Relaxed point defects in Hf3C2Ga (P63/mmc)

Each is one defect in a periodic cell, named by the atoms that it adds and removes. Nearby atoms may have rearranged, and its site needn't be the most stable one. Unless it was free, the lattice is the bulk crystal's, which may come from another functional.

One interstitial He atom (C28Ga14HeHf42), relaxed in r2SCAN with the lattice free:
85
Lattice="6.5855 5.7032 0 1.6464 -8.5548 0 0 0 -19.253" pbc="T T T"
Hf 3.295 -5.706 -19.235
Hf 1.648 -2.855 -19.232
Hf 4.94 -2.855 -19.234
Hf 3.294 -0.005 -19.235
Hf 6.587 -0.004 -19.232
Hf 4.939 2.848 -19.232
Hf 6.585 5.7 -19.235
C 1.648 -4.757 -17.851
C 4.94 0.947 -17.851
C 6.586 3.799 -17.851
C 4.939 -4.757 -17.848
C 3.294 -1.904 -17.848
C 6.587 -1.906 -17.848
C 1.647 0.947 -17.849
Hf 1.648 -6.656 -16.676
Hf 3.293 -3.805 -16.676
Hf 6.586 -3.807 -16.676
Hf 1.646 -0.955 -16.676
Hf 4.941 -0.954 -16.676
Hf 3.295 1.896 -16.676
Hf 6.586 1.897 -16.679
Ga 3.299 -5.702 -14.44
Ga 1.642 -2.857 -14.44
Ga 4.94 -2.855 -14.44
Ga 8.226 -2.854 -14.44
Ga 3.296 -0.011 -14.44
Ga 6.588 0.002 -14.44
Ga 4.944 2.844 -14.44
Hf 1.648 -6.656 -12.203
Hf 3.293 -3.805 -12.204
Hf 6.586 -3.807 -12.204
Hf 1.646 -0.955 -12.203
Hf 4.941 -0.954 -12.204
Hf 3.295 1.896 -12.203
Hf 6.586 1.897 -12.2
C 1.648 -4.757 -11.028
C 4.939 -4.757 -11.031
C 3.294 -1.904 -11.031
C 6.587 -1.906 -11.031
C 1.647 0.947 -11.031
C 4.94 0.947 -11.028
C 6.586 3.799 -11.028
Hf 3.295 -5.706 -9.644
Hf 1.648 -2.855 -9.648
Hf 4.94 -2.855 -9.645
Hf 3.294 -0.005 -9.644
Hf 6.587 -0.004 -9.648
Hf 4.939 2.848 -9.648
Hf 6.585 5.7 -9.644
C 3.297 -3.81 -8.271
C 6.588 -3.801 -8.271
C 4.935 -0.956 -8.271
C 6.587 1.897 -8.274
C 1.663 -6.667 -8.246
C 1.648 -0.936 -8.246
C 3.278 1.889 -8.246
Hf 1.645 -4.748 -7.094
Hf 4.951 -4.75 -7.084
Hf 3.294 -1.918 -7.083
Hf 6.575 -1.899 -7.084
Hf 1.647 0.947 -7.079
Hf 4.949 0.945 -7.094
Hf 6.581 3.792 -7.094
Ga 3.298 -5.087 -4.813
Ga 7.694 -3.162 -4.813
Ga 4.94 -2.855 -4.813
Ga 1.56 -2.83 -4.813
Ga 3.827 -0.316 -4.813
Ga 6.651 0.059 -4.813
He 1.646 0.948 -4.813
Ga 4.961 2.76 -4.813
Hf 1.645 -4.748 -2.533
Hf 4.951 -4.75 -2.543
Hf 3.294 -1.918 -2.543
Hf 6.575 -1.899 -2.543
Hf 1.647 0.947 -2.548
Hf 4.949 0.945 -2.533
Hf 6.581 3.792 -2.533
C 1.663 -6.667 -1.38
C 3.297 -3.81 -1.355
C 6.588 -3.801 -1.355
C 4.935 -0.956 -1.355
C 1.648 -0.936 -1.38
C 3.278 1.889 -1.38
C 6.587 1.897 -1.352
